Relaxed surfaces of ThLi8Te6 (R-3)

Miller indices refer to the conventional cell with roughly a = 7.8 Å, c = 22.0 Å. A slab's termination, or an adsorbate's site, needn't be the most stable one. Unless it was free, the lattice is the bulk crystal's, which may come from another functional.

A (2-1-13) slab (24 Li, 18 Te and 3 Th atoms), relaxed in r2SCAN+rVV10:
45
Lattice="8.568 0 0 3.5218 12.9865 0 0 0 24.5482" pbc="T T F"
Li 10.094 8.847 7.886
Li 9.073 4.49 7.988
Li 7.893 0.204 8.064
Te 1.253 1.984 8.466
Te 2.448 6.352 8.477
Te 3.543 10.568 8.453
Te 7.665 9.521 8.929
Te 6.581 5.25 9.04
Th 5.071 7.926 9.047
Li 3.709 3.281 9.133
Li 6.264 12.574 9.123
Te 5.398 0.855 9.157
Li 7.421 2.667 9.756
Li 8.559 7.043 9.759
Li 9.634 11.241 9.79
Li 1.493 1.886 11.164
Li 2.74 6.182 11.248
Li 3.893 10.633 11.21
Te 3.534 3.683 12.009
Li 6.229 5.149 12.044
Te 4.704 8.032 12.022
Te 5.903 12.33 11.999
Th 5.046 0.955 12.274
Te 7.711 2.567 12.549
Te 8.91 6.865 12.526
Li 7.385 9.748 12.504
Te 10.08 11.214 12.54
Li 9.722 4.263 13.338
Li 10.874 8.714 13.3
Li 0.031 0.024 13.384
Li 3.981 3.656 14.758
Li 5.055 7.854 14.789
Li 6.193 12.23 14.792
Te 4.694 1.055 15.392
Li 7.35 2.323 15.425
Li 9.906 11.615 15.415
Th 8.543 6.971 15.501
Te 7.034 9.647 15.509
Te 5.949 5.376 15.62
Te 1.504 4.328 16.096
Te 2.598 8.544 16.071
Te 3.793 12.912 16.082
Li 2.2 1.706 16.484
Li 4.542 10.407 16.561
Li 3.52 6.049 16.663

A (0001) slab (16 Li, 12 Te and 2 Th atoms), relaxed in r2SCAN+rVV10:
30
Lattice="7.7686 0 0 -3.8843 6.7278 0 0 0 28.3658" pbc="T T F"
Li 5.126 0.003 7.989
Li 1.324 2.288 7.989
Li 5.203 4.437 7.989
Te -1.276 2.215 8.727
Te 2.603 4.515 8.727
Te -1.328 6.725 8.727
Th 0 0 10.525
Li 3.884 2.243 10.57
Li 0 4.485 10.552
Te 5.193 0.012 12.296
Te 1.299 2.225 12.296
Te 5.162 4.491 12.296
Li -1.292 2.278 13.254
Li 2.557 4.469 13.254
Li -1.265 6.708 13.254
Li 5.211 0.016 15.112
Li 1.292 2.207 15.112
Li 5.149 4.505 15.112
Te -1.299 2.26 16.069
Te 2.576 4.473 16.069
Te -1.277 6.722 16.069
Li 0 0 17.814
Li 3.884 2.243 17.796
Th 0 4.485 17.841
Te 1.276 2.27 19.639
Te -2.556 4.488 19.639
Te 1.281 6.697 19.639
Li 2.565 0.048 20.377
Li 6.445 2.198 20.377
Li 2.643 4.482 20.377

A (10-11) slab (16 Li, 12 Te and 2 Th atoms), relaxed in r2SCAN+rVV10 with the first 10 atoms held:
30
Lattice="7.7686 0 0 -3.8843 7.637 0 0 0 28.0107" pbc="T T F"
Li -1.329 3.266 12.15
Te 1.275 2.343 12.411
Li 3.884 0.644 12.938
Te 2.584 6.604 13.433
Li -2.593 5.704 13.77
Li 2.593 3.909 14.241
Te 5.185 3.009 14.577
Li 0 1.332 15.073
Te -1.275 7.269 15.6
Li 1.329 6.347 15.861
Li 6.608 0.325 7.743
Te 1.49 0.721 8.151
Te 2.418 5.436 9.087
Li -0.116 7.212 9.339
Li 5.06 4.514 9.368
Li 2.49 2.668 9.78
Te 5.301 1.823 9.998
Th 0.039 0.026 10.772
Te -1.336 5.889 11.402
Li 1.287 5.025 11.562
Li -1.287 4.588 16.449
Te 1.336 3.724 16.609
Th 3.846 1.95 17.239
Te 6.351 0.153 18.012
Li -2.49 6.945 18.231
Li 2.709 5.099 18.643
Li 0.116 2.401 18.671
Te 5.35 4.177 18.924
Te 2.394 1.254 19.86
Li 5.045 1.65 20.268

A (3-2-12) slab (40 Li, 30 Te and 5 Th atoms), relaxed in r2SCAN+rVV10 with the first 31 atoms held:
75
Lattice="11.5655 0 0 4.0889 13.3189 0 0 0 29.3183" pbc="T T F"
Th 10.436 8.124 12.182
Li 11.616 3.02 12.388
Te 6.32 2.363 12.571
Te 11.047 11.155 12.618
Li 5.824 10.548 12.764
Li 6.948 5.428 13.004
Li 8.095 0.268 13.188
Te 7.587 8.454 13.415
Te 6.938 12.989 13.426
Li 13.907 7.856 13.654
Li 3.489 2.696 13.837
Li 8.701 10.895 14.077
Te 3.478 10.288 14.224
Te 4.116 5.761 14.271
Li 10.386 5.104 14.453
Th 0 0 14.659
Li 5.269 8.215 14.865
Te 11.539 7.558 15.048
Te 12.177 3.03 15.095
Li 6.954 2.424 15.241
Li 12.166 10.622 15.481
Li 1.747 5.463 15.664
Te 8.716 0.33 15.892
Te 8.067 4.865 15.903
Li 7.56 13.051 16.131
Li 8.707 7.891 16.314
Li 9.83 2.771 16.554
Te 4.607 2.164 16.701
Te 9.334 10.956 16.748
Li 4.038 10.299 16.93
Th 5.218 5.195 17.136
Li 7.318 0.616 8.085
Te 7.925 3.122 8.335
Li 7.564 10.847 8.892
Te 9.028 13.267 9.096
Te 9.249 8.635 9.326
Li 8.291 5.784 9.45
Li 4.037 8.266 9.723
Th 5.266 3.027 9.847
Li 10.343 11.008 9.994
Te 5.181 10.652 10.068
Te 5.624 6.056 10.182
Li 12.198 5.328 10.321
Li 6.885 8.533 10.73
Te 2.32 3.186 10.754
Li 1.507 0.037 10.895
Li 8.742 2.622 10.949
Te 13.258 7.782 10.945
Li 3.356 5.645 11.643
Li 14.383 10.955 11.568
Te 10.42 0.567 11.792
Te 9.839 5.062 11.757
Li 9.249 13.21 11.893
Li 6.405 0.108 17.425
Te 5.234 12.752 17.526
Te 5.815 8.257 17.562
Li 12.298 7.674 17.676
Li 1.271 2.364 17.75
Te 2.397 5.537 18.374
Li 6.912 10.697 18.369
Li 14.148 13.282 18.423
Li 8.77 4.786 18.588
Te 13.334 10.133 18.564
Li 3.457 7.991 18.998
Te 10.03 7.263 19.136
Li 5.311 2.311 19.324
Te 10.474 2.667 19.25
Th 10.388 10.292 19.472
Li 11.618 5.053 19.596
Li 7.363 7.535 19.868
Te 6.405 4.684 19.993
Te 6.626 0.052 20.223
Li 8.09 2.472 20.426
Te 7.73 10.197 20.983
Li 8.337 12.703 21.234

A (3-2-12) slab (64 Li, 48 Te and 8 Th atoms), relaxed in r2SCAN+rVV10 with the first 32 atoms held:
120
Lattice="11.5655 0 0 4.0889 13.3189 0 0 0 36.7492" pbc="T T F"
Te 8.716 0.33 15.892
Te 8.067 4.865 15.903
Li 7.56 13.051 16.131
Li 8.707 7.891 16.314
Li 9.83 2.771 16.554
Te 4.607 2.164 16.701
Te 9.334 10.956 16.748
Li 4.038 10.299 16.93
Th 5.218 5.195 17.136
Li 6.398 0.091 17.342
Te 5.191 12.753 17.525
Te 5.829 8.225 17.572
Li 12.172 7.618 17.718
Li 1.73 2.498 17.958
Li 6.966 10.658 18.141
Te 2.369 5.524 18.369
Te 13.285 10.06 18.38
Li 8.689 4.926 18.608
Li 13.925 13.086 18.791
Li 3.483 7.966 19.031
Te 10.463 2.832 19.225
Te 9.825 7.359 19.178
Li 5.168 2.174 19.407
Th 10.436 10.39 19.613
Li 11.616 5.286 19.819
Te 6.958 0.101 20.049
Te 6.32 4.629 20.002
Li 5.824 12.813 20.195
Li 6.948 7.693 20.435
Li 8.095 2.534 20.618
Te 7.587 10.719 20.846
Te 2.849 1.936 20.857
Li 7.292 0.622 8.045
Te 7.94 3.115 8.329
Li 7.541 10.866 8.87
Te 9.019 13.276 9.095
Te 9.214 8.638 9.275
Li 8.29 5.763 9.445
Li 4.028 8.255 9.7
Th 5.306 3.017 9.88
Te 5.161 10.645 10.041
Li 10.332 11.01 9.953
Te 5.626 6.059 10.194
Li 12.213 5.305 10.314
Li 6.87 8.534 10.72
Te 2.35 3.177 10.757
Li 1.533 0.018 10.905
Li 8.77 2.601 10.941
Te 13.246 7.772 10.915
Li 3.35 5.643 11.638
Li 14.36 10.921 11.59
Te 9.857 5.047 11.733
Te 10.44 0.535 11.777
Li 9.279 13.223 11.902
Th 10.396 8.109 12.104
Li 11.653 2.964 12.342
Te 6.401 2.361 12.584
Te 11.056 11.143 12.559
Li 5.836 10.54 12.692
Li 6.808 5.558 12.98
Li 8.129 0.224 13.193
Te 7.582 8.448 13.431
Te 6.967 13 13.434
Li 13.877 7.86 13.616
Li 3.407 2.711 13.795
Li 8.724 10.882 14.065
Te 4.084 5.752 14.283
Te 3.497 10.278 14.256
Li 10.378 5.114 14.444
Th 11.56 0.01 14.65
Li 5.271 8.204 14.865
Te 11.518 7.571 15.023
Te 12.177 3.038 15.071
Li 6.967 2.427 15.282
Li 12.151 10.555 15.5
Li 1.72 5.487 15.672
Li 13.934 10.098 21.078
Li 3.504 5.029 21.25
Li 8.688 13.157 21.467
Te 4.137 8.013 21.726
Te 15.043 12.547 21.678
Li 10.384 7.381 21.884
Th 11.571 2.256 22.099
Li 5.277 10.47 22.305
Te 12.157 5.306 22.494
Te 11.57 9.832 22.466
Li 6.93 4.703 22.684
Li 12.248 12.874 22.954
Li 13.343 7.724 23.133
Te 8.688 2.585 23.315
Te 8.073 7.137 23.319
Li 3.437 2.041 23.556
Li 8.846 10.027 23.769
Li 9.819 5.045 24.057
Te 4.599 4.442 24.191
Te 9.253 13.223 24.166
Li 4.001 12.621 24.407
Th 5.258 7.475 24.646
Li 6.375 2.361 24.847
Te 1.126 1.731 24.972
Te 5.798 10.537 25.016
Li 12.304 9.941 25.111
Li 12.86 4.664 25.159
Li 10.033 2.247 25.844
Te 2.408 7.813 25.834
Li 6.885 12.983 25.808
Li 8.784 7.051 26.029
Te 13.304 12.408 25.992
Li 3.441 10.28 26.435
Te 10.028 9.526 26.555
Te 10.493 4.939 26.708
Li 5.322 4.574 26.796
Th 10.348 12.568 26.869
Li 11.627 7.329 27.049
Li 7.364 9.822 27.304
Te 6.441 6.947 27.475
Te 6.635 2.308 27.654
Li 8.114 4.719 27.88
Te 7.715 12.469 28.42
Li 4.273 1.643 28.704

A (02-21) slab (32 Li, 24 Te and 4 Th atoms), relaxed in r2SCAN+rVV10 with the first 30 atoms held:
60
Lattice="7.7686 0 0 -3.8843 14.7718 0 0 0 30.887" pbc="T T F"
Li 5.176 3.838 12.297
Te 2.584 4.794 12.386
Li 0 6.519 12.67
Te 5.16 8.279 12.936
Li 2.555 9.223 13.102
Li -2.621 11.063 13.346
Te 2.576 12.005 13.527
Th 0 13.75 13.781
Te 1.308 0.724 14.035
Li 6.505 1.666 14.216
Li 1.329 3.506 14.46
Te 6.493 4.45 14.626
Li 3.884 6.21 14.892
Te 1.3 7.935 15.176
Li -1.292 8.891 15.265
Li 1.292 10.713 15.622
Te -1.3 11.669 15.711
Li 3.884 13.395 15.995
Te 5.16 0.382 16.261
Li 2.555 1.327 16.427
Li 5.147 3.166 16.671
Te 2.576 4.108 16.852
Th 0 5.854 17.106
Te 5.193 7.6 17.36
Li 2.621 8.542 17.541
Li -2.555 10.381 17.785
Te 2.609 11.325 17.951
Li 0 13.085 18.217
Te 1.3 0.038 18.501
Li 6.477 0.995 18.59
Li 5.066 5.933 7.587
Te 2.315 5.835 7.956
Li 2.634 8.619 7.989
Te 5.371 8.67 8.336
Li -0.097 7.15 9.055
Li 1.174 4.468 9.98
Te 6.303 4.958 10.064
Th 3.925 6.896 10.469
Te 1.402 8.853 10.637
Li -1.388 9.718 10.711
Li 1.132 11.483 11.221
Te -1.415 12.443 11.324
Te 5.292 1.004 11.873
Li 2.82 2.028 12.133
Li 3.876 14.01 12.106
Li 1.064 2.804 18.754
Li 3.892 5.594 18.781
Te 6.361 3.828 19.014
Te 1.415 7.162 19.563
Li -1.132 8.121 19.666
Li 1.388 9.887 20.176
Te -1.402 10.751 20.25
Th 3.844 12.708 20.418
Te 1.466 14.646 20.823
Li 2.71 0.365 20.907
Li 0.097 12.454 21.832
Te 2.397 10.934 22.551
Li -2.634 10.985 22.899
Te -2.315 13.769 22.931
Li 2.702 13.671 23.3

A (02-21) slab (48 Li, 36 Te and 6 Th atoms), relaxed in r2SCAN+rVV10 with the first 30 atoms held:
90
Lattice="7.7686 0 0 -3.8843 14.7718 0 0 0 37.5368" pbc="T T F"
Li 1.292 10.713 15.622
Te -1.3 11.669 15.711
Li 3.884 13.395 15.995
Te 5.16 0.382 16.261
Li 2.555 1.327 16.427
Li 5.147 3.166 16.671
Te 2.576 4.108 16.852
Th 0 5.854 17.106
Te 5.193 7.6 17.36
Li 2.621 8.542 17.541
Li -2.555 10.381 17.785
Te 2.609 11.325 17.951
Li 0 13.085 18.217
Te 1.3 0.038 18.501
Li 6.477 0.995 18.59
Li 1.292 2.816 18.947
Te 6.468 3.773 19.036
Li 3.884 5.498 19.32
Te 1.275 7.258 19.586
Li -1.329 8.202 19.752
Li 1.263 10.041 19.996
Te -1.308 10.983 20.177
Th 3.884 12.729 20.431
Te 1.308 14.475 20.684
Li 2.621 0.645 20.866
Li 5.214 2.484 21.11
Te 2.609 3.429 21.276
Li 0 5.188 21.542
Te 5.185 6.914 21.826
Li 2.593 7.87 21.915
Li 5.049 5.996 7.522
Te 2.304 5.9 7.877
Li 2.635 8.669 7.979
Te 5.364 8.689 8.327
Li -0.097 7.173 9.019
Li 1.15 4.441 9.824
Te 6.287 4.965 9.978
Th 3.899 6.878 10.441
Te 1.406 8.863 10.625
Li -1.381 9.724 10.674
Li 1.146 11.49 11.205
Te -1.416 12.463 11.295
Te 5.341 0.961 11.835
Li 2.821 1.968 12.036
Li 5.248 3.731 12.162
Te 2.521 4.683 12.219
Li 3.9 13.998 12.188
Li -0.134 6.488 12.669
Te 5.213 8.289 12.885
Li 2.587 9.2 13.081
Li -2.571 11.058 13.326
Te 2.563 11.949 13.54
Th 0.001 13.76 13.734
Te 1.343 0.81 14.052
Li 6.478 1.681 14.219
Li 1.316 3.582 14.427
Te 6.456 4.477 14.601
Li 3.937 6.235 14.962
Te 1.313 7.915 15.155
Li -1.287 8.9 15.252
Li 5.171 9.683 22.285
Te 2.571 10.668 22.382
Li -0.053 12.348 22.575
Te -2.572 14.106 22.936
Li 6.452 0.229 23.11
Li 1.29 2.13 23.318
Te 6.426 3.001 23.485
Th 3.883 4.823 23.803
Te 1.321 6.634 23.997
Li -1.314 7.525 24.211
Li 1.298 9.382 24.455
Te -1.329 10.293 24.652
Li 4.018 12.095 24.868
Li -0.016 4.585 25.348
Te 1.363 13.9 25.318
Li 2.52 0.08 25.375
Li 4.947 1.843 25.501
Te 2.428 2.85 25.702
Te 5.301 6.12 26.242
Li 2.738 7.093 26.332
Li 5.265 8.858 26.862
Te 2.478 9.72 26.912
Th -0.014 11.705 27.096
Te -2.403 13.618 27.559
Li 2.735 14.142 27.712
Li 3.981 11.41 28.518
Te -1.479 9.893 29.21
Li 1.249 9.914 29.558
Te 1.58 12.683 29.66
Li -1.165 12.587 30.014

A (3-2-12) slab (40 Li, 30 Te and 5 Th atoms), relaxed in r2SCAN+rVV10 with the first 27 atoms held:
75
Lattice="11.5655 0 0 4.0889 13.3189 0 0 0 27.9936" pbc="T T F"
Te 5.191 12.753 11.908
Te 5.829 8.225 11.955
Li 12.172 7.618 12.102
Li 1.73 2.498 12.342
Li 6.966 10.658 12.525
Te 2.369 5.524 12.753
Te 13.285 10.06 12.764
Li 8.689 4.926 12.992
Li 13.925 13.086 13.175
Li 3.483 7.966 13.415
Te 10.463 2.832 13.608
Te 9.825 7.359 13.561
Li 5.168 2.174 13.791
Th 10.436 10.39 13.997
Li 11.616 5.286 14.203
Te 6.958 0.101 14.432
Te 6.32 4.629 14.385
Li 5.824 12.813 14.579
Li 6.948 7.693 14.819
Li 8.095 2.534 15.002
Te 2.849 1.936 15.241
Te 7.587 10.719 15.23
Li 13.907 10.121 15.468
Li 3.489 4.962 15.652
Li 8.701 13.161 15.892
Te 15.043 12.554 16.038
Te 4.116 8.027 16.085
Te 6.988 13.259 7.846
Li 13.852 7.854 8.196
Li 8.649 11.301 8.514
Te 4.028 5.703 8.644
Te 3.542 10.311 8.557
Li 3.136 2.689 8.775
Li 10.421 5.257 8.974
Th 4.208 13.279 9.123
Li 5.072 8.151 9.285
Te 12.027 3.037 9.401
Te 11.478 7.685 9.406
Li 7.055 2.417 9.664
Li 13.217 5.543 10.049
Li 12.543 10.365 10.001
Te 8.729 0.283 10.053
Te 8.077 4.878 10.282
Li 7.567 13.109 10.549
Li 9.799 2.708 10.95
Li 9.085 7.729 10.884
Te 4.706 2.14 11.104
Te 9.318 10.943 11.11
Li 4.043 10.274 11.271
Th 5.202 5.208 11.463
Li 6.522 0.046 11.666
Li 10.262 7.415 16.328
Th 11.581 2.253 16.53
Li 5.264 10.505 16.723
Te 12.078 5.32 16.89
Te 11.555 9.837 16.884
Li 6.984 4.752 17.044
Li 11.788 13.05 17.11
Li 13.305 7.67 17.445
Te 8.707 2.583 17.712
Li 3.567 1.917 17.945
Te 8.054 7.178 17.94
Li 8.329 10.414 17.992
Li 9.729 5.044 18.33
Te 4.757 4.424 18.592
Te 9.394 13.094 18.588
Li 4.235 12.628 18.708
Th 5.099 7.5 18.871
Li 6.363 2.203 19.02
Li 2.082 4.771 19.219
Te 1.19 1.758 19.35
Te 5.765 10.468 19.437
Li 12.224 9.478 19.479
Li 7.021 12.925 19.798
Te 2.319 7.521 20.148

A (01-12) slab (16 Li, 12 Te and 2 Th atoms), relaxed in r2SCAN+rVV10 with the first 12 atoms held:
30
Lattice="7.7686 0 0 0 8.568 0 0 0 28.0524" pbc="T T F"
Te 5.193 3.035 12.071
Te 6.468 7.425 12.131
Li 2.621 3.833 12.604
Li 3.884 0.337 13.063
Li 5.214 5.433 13.542
Te 1.275 1.856 13.99
Te 2.609 6.239 14.062
Li 6.439 2.662 14.51
Li 0 7.758 14.99
Li 1.263 4.262 15.448
Te 5.185 0.669 15.921
Te 6.46 5.06 15.981
Li 0.748 8.42 8.039
Te 6.31 1.254 8.37
Li 3.819 2.365 9.715
Li 5.094 7.96 9.832
Te 1.419 4.183 10.143
Te 2.487 8.499 10.077
Li 6.714 4.989 10.885
Th 0.034 1.574 11.068
Li 1.376 6.551 11.629
Li 2.508 1.544 16.424
Th 3.851 6.521 16.985
Li 4.939 3.105 17.167
Te 2.465 3.912 17.91
Te 1.397 8.164 17.976
Li 6.559 0.135 18.221
Li 0.066 5.73 18.337
Te 5.343 6.841 19.682
Li 3.137 8.243 20.013

A (3-2-15) slab (40 Li, 30 Te and 5 Th atoms), relaxed in r2SCAN+rVV10 with the first 25 atoms held:
75
Lattice="8.568 0 0 3.5218 20.2497 0 0 0 26.1693" pbc="T T F"
Te 2.667 1.522 11.449
Li 7.431 9.674 11.523
Li 1.187 4.264 11.611
Li 7.036 19.158 11.748
Te 8.236 7.029 11.762
Te 3.853 5.77 12.208
Li 8.576 13.891 12.222
Li 4.659 3.125 12.447
Li 2.335 8.535 12.359
Te 9.423 11.277 12.521
Te 5.032 10.071 12.94
Li 9.781 18.145 13.012
Th 3.522 12.799 13.085
Li 5.83 7.453 13.157
Te 10.579 15.527 13.229
Te 6.189 14.321 13.648
Li 7.431 2.223 13.722
Li 4.709 17.063 13.81
Li 7.036 11.707 13.947
Te 11.758 19.828 13.961
Li 8.576 6.44 14.421
Te 7.375 18.569 14.407
Li 2.335 1.084 14.559
Li 8.181 15.924 14.646
Te 0.855 3.826 14.721
Te 0.13 0.668 7.83
Li 5.082 8.409 7.948
Li 4.555 18.471 8.01
Te 6.022 5.849 8.057
Li 7.727 3.48 8.397
Te 1.587 4.792 8.487
Li 2.08 2.213 8.815
Th 8.608 7.371 8.811
Te 7.073 10.088 8.764
Li 6.376 12.713 8.811
Te 2.667 8.949 9.134
Li 3.588 6.311 9.46
Te 8.309 14.379 9.523
Li 7.624 16.911 9.569
Li 9.789 11.855 9.724
Te 3.887 13.185 9.987
Li 5.088 1.048 10.238
Li 4.624 10.522 10.206
Te 9.403 18.73 10.346
Li 10.746 15.473 10.395
Te 5.068 17.532 10.489
Th 8.536 0.004 10.835
Li 6.216 5.377 10.772
Li 5.909 14.84 10.909
Te 7.032 2.76 11.086
Te 5.057 2.588 15.083
Th 3.554 5.344 15.334
Li 9.703 10.758 15.26
Li 9.396 20.221 15.397
Te 1.975 8.065 15.681
Te 6.208 6.868 15.823
Li 4.865 10.125 15.775
Li 7.002 4.3 15.932
Li 10.988 15.076 15.963
Te 3.156 12.412 16.182
Li 5.823 13.743 16.445
Li 7.988 8.686 16.601
Te 7.303 11.219 16.646
Li 3.455 19.286 16.709
Te 4.377 16.649 17.036
Li 1.442 3.135 17.354
Li 9.236 12.885 17.358
Te 8.538 15.51 17.405
Th 7.003 18.227 17.359
Te 1.934 0.557 17.683
Li 4.363 1.869 17.773
Te 9.59 19.748 18.112
Li 2.488 7.127 18.159
Li 10.53 17.189 18.222
Te 3.392 4.68 18.339

A (4-3-11) slab (48 Li, 36 Te and 6 Th atoms), relaxed in r2SCAN+rVV10 with the first 44 atoms held:
90
Lattice="13.9324 0 0 4.0407 14.7298 0 0 0 29.4841" pbc="T T F"
Te 11.059 8.326 12.123
Li 4.533 2.623 12.192
Te 3.076 0.228 12.434
Li 9.575 5.949 12.378
Li 14.14 8.53 12.574
Te 7.217 2.147 12.714
Li 4.803 11.134 12.833
Li 9.776 14.495 12.933
Te 3.321 8.752 13.052
Li 10.331 2.369 13.191
Te 7.462 10.671 13.332
Li 14.896 4.949 13.388
Te 13.411 2.573 13.643
Li 6.005 8.276 13.574
Th 10.538 10.899 13.812
Te 3.624 4.495 13.982
Li 15.071 13.522 14.051
Li 2.14 2.118 14.237
Te 13.615 11.126 14.293
Li 6.705 4.699 14.434
Te 3.823 13.045 14.573
Li 11.3 7.303 14.692
Li 16.274 10.664 14.792
Te 9.819 4.921 14.911
Li 6.937 13.268 15.051
Li 7.461 1.118 15.247
Te 13.959 6.84 15.191
Li 12.503 4.445 15.433
Te 10.017 13.472 15.502
Th 3.103 7.068 15.672
Te 10.122 0.664 15.841
Li 7.636 9.691 15.91
Li 12.678 13.017 16.096
Te 6.18 7.295 16.152
Li 13.202 0.868 16.293
Te 10.32 9.214 16.432
Li 3.865 3.472 16.551
Li 8.839 6.833 16.651
Te 2.384 1.09 16.771
Li 13.434 9.437 16.91
Te 6.524 3.009 17.05
Li 4.067 12.017 17.106
Li 5.068 0.614 17.292
Te 16.514 9.641 17.361
Li 5.783 1.516 8.028
Te 8.36 1.565 8.29
Te 14.065 1.801 9.346
Li 1.739 4.119 9.342
Li 11.049 1.737 9.429
Te 4.479 3.36 9.445
Li 16.264 12.406 9.835
Li 2.718 1.297 9.931
Th 7.528 3.787 10.228
Te 4.891 12.228 10.266
Li 12.16 6.46 10.517
Te 10.554 4.202 10.6
Li 8.073 0.173 10.677
Te 14.761 6.109 10.873
Li 13.281 3.74 11.128
Te 10.586 12.601 11.148
Li 7.569 12.494 11.257
Te 14.891 14.261 11.304
Te 6.885 6.438 11.64
Li 8.402 8.715 11.596
Li 3.515 6.296 11.723
Li 13.146 12.294 11.885
Th 4.056 14.711 11.88
Th 9.585 3.255 17.604
Li 14.428 5.672 17.599
Te 6.756 11.528 17.844
Li 10.126 11.67 17.761
Li 5.239 9.252 17.888
Te 12.682 3.705 18.18
Li 6.072 5.473 18.227
Te 3.056 5.366 18.336
Li 14.293 14.227 18.357
Te 12.813 11.858 18.611
Li 1.528 3.064 18.808
Te 17.02 13.765 18.884
Li 15.414 11.506 18.967
Te 8.751 5.739 19.219
Th 6.113 14.18 19.256
Li 6.882 1.94 19.553
Li 11.31 5.561 19.649
Te 9.162 14.606 20.039
Te 9.468 1.436 20.138
Li 12.485 1.5 20.056
Li 11.902 13.847 20.142
Te 1.241 1.672 21.195
Li 3.817 1.721 21.456

A (4-3-11) slab (72 Li, 54 Te and 9 Th atoms), relaxed in r2SCAN+rVV10 with the first 43 atoms held:
135
Lattice="13.9324 0 0 4.0407 14.7298 0 0 0 35.0617" pbc="T T F"
Te 9.819 4.921 14.911
Li 6.937 13.268 15.051
Li 7.461 1.118 15.247
Te 13.959 6.84 15.191
Li 12.503 4.445 15.433
Te 10.017 13.472 15.502
Th 3.103 7.068 15.672
Te 10.122 0.664 15.841
Li 7.636 9.691 15.91
Li 12.678 13.017 16.096
Te 6.18 7.295 16.152
Li 13.202 0.868 16.293
Te 10.32 9.214 16.432
Li 3.865 3.472 16.551
Li 8.839 6.833 16.651
Te 2.384 1.09 16.771
Li 13.434 9.437 16.91
Te 6.524 3.009 17.05
Li 4.067 12.017 17.106
Li 5.068 0.614 17.292
Te 16.514 9.641 17.361
Th 9.601 3.237 17.531
Te 6.728 11.563 17.7
Li 14.133 5.86 17.77
Te 12.677 3.464 18.011
Li 5.243 9.186 17.956
Li 9.808 11.767 18.152
Te 2.885 5.383 18.291
Li 14.403 14.371 18.41
Li 1.404 3.002 18.511
Te 12.922 11.989 18.63
Li 5.999 5.606 18.769
Te 17.063 13.908 18.909
Li 10.564 8.186 18.965
Te 9.08 5.81 19.221
Li 15.606 11.513 19.151
Th 6.206 14.136 19.39
Li 6.699 2.029 19.629
Te 13.225 7.732 19.56
Li 11.741 5.355 19.815
Te 9.283 14.363 19.871
Li 2.373 7.936 20.011
Te 9.383 1.552 20.15
Li 5.885 1.423 8.027
Te 8.464 1.544 8.264
Te 14.126 1.794 9.316
Li 1.835 4.057 9.318
Te 4.565 3.296 9.392
Li 11.108 1.731 9.457
Li 16.415 12.373 9.763
Li 2.79 1.243 9.922
Th 7.599 3.727 10.221
Te 5.051 12.292 10.194
Li 12.208 6.483 10.549
Li 8.172 0.122 10.646
Te 10.596 4.238 10.641
Te 14.825 6.06 10.804
Li 13.32 3.709 11.093
Te 10.587 12.582 11.117
Te 14.985 14.165 11.217
Li 7.613 12.557 11.379
Te 6.85 6.387 11.615
Li 8.362 8.702 11.558
Li 3.571 6.295 11.74
Li 13.19 12.203 11.783
Th 4.126 14.725 11.857
Li 4.637 2.673 12.139
Te 11.025 8.338 12.098
Li 9.508 6.022 12.412
Te 3.14 0.367 12.505
Te 7.354 2.039 12.674
Li 14.425 8.118 12.719
Li 4.755 11.123 12.662
Li 9.836 14.464 12.925
Te 3.298 8.775 13.06
Li 10.41 2.661 13.229
Li 14.88 4.945 13.304
Te 7.428 10.59 13.354
Li 5.96 8.204 13.526
Te 13.375 2.547 13.636
Th 10.521 10.904 13.766
Te 3.65 4.481 13.986
Li 15.103 13.548 13.98
Te 13.605 11.143 14.233
Li 2.087 2.169 14.28
Li 6.703 4.825 14.416
Te 3.854 13.044 14.522
Li 11.295 7.325 14.663
Li 16.285 10.685 14.787
Li 6.958 10.519 20.275
Li 11.947 13.878 20.399
Te 5.456 8.159 20.54
Li 12.498 1.648 20.646
Li 3.182 4.304 20.782
Te 9.637 10.061 20.829
Te 1.62 1.992 21.076
Li 8.139 7.656 21.082
Th 12.721 10.3 21.295
Te 5.827 3.927 21.426
Li 17.282 12.999 21.535
Te 15.814 10.613 21.708
Li 4.322 1.529 21.757
Li 8.791 3.813 21.833
Te 6.012 12.428 22.002
Li 13.406 6.739 22.137
Li 8.817 13.086 22.343
Te 11.848 4.435 22.388
Li 4.554 10.081 22.4
Li 9.694 0.452 22.65
Te 2.129 6.107 22.557
Li 14.564 3.801 22.922
Te 12.217 12.865 22.964
Th 5.184 6.478 23.204
Li 1.698 0.179 23.321
Li 10.052 9.001 23.278
Te 12.352 0.086 23.447
Li 14.88 12.502 23.503
Li 15.629 8.647 23.683
Te 8.257 7.039 23.845
Te 12.655 8.621 23.945
Li 5.881 2.765 23.968
Te 4.376 0.414 24.257
Te 8.606 2.236 24.421
Li 11.029 6.352 24.415
Li 11.034 14.72 24.513
Th 11.603 2.747 24.841
Te 4.259 8.911 24.868
Li 2.479 5.231 25.14
Li 6.827 8.831 25.299
Li 8.093 4.743 25.605
Li 3.434 2.417 25.744
Te 14.637 3.177 25.669
Te 5.075 4.68 25.746
Te 10.738 4.929 26.798
Li 13.317 5.051 27.035
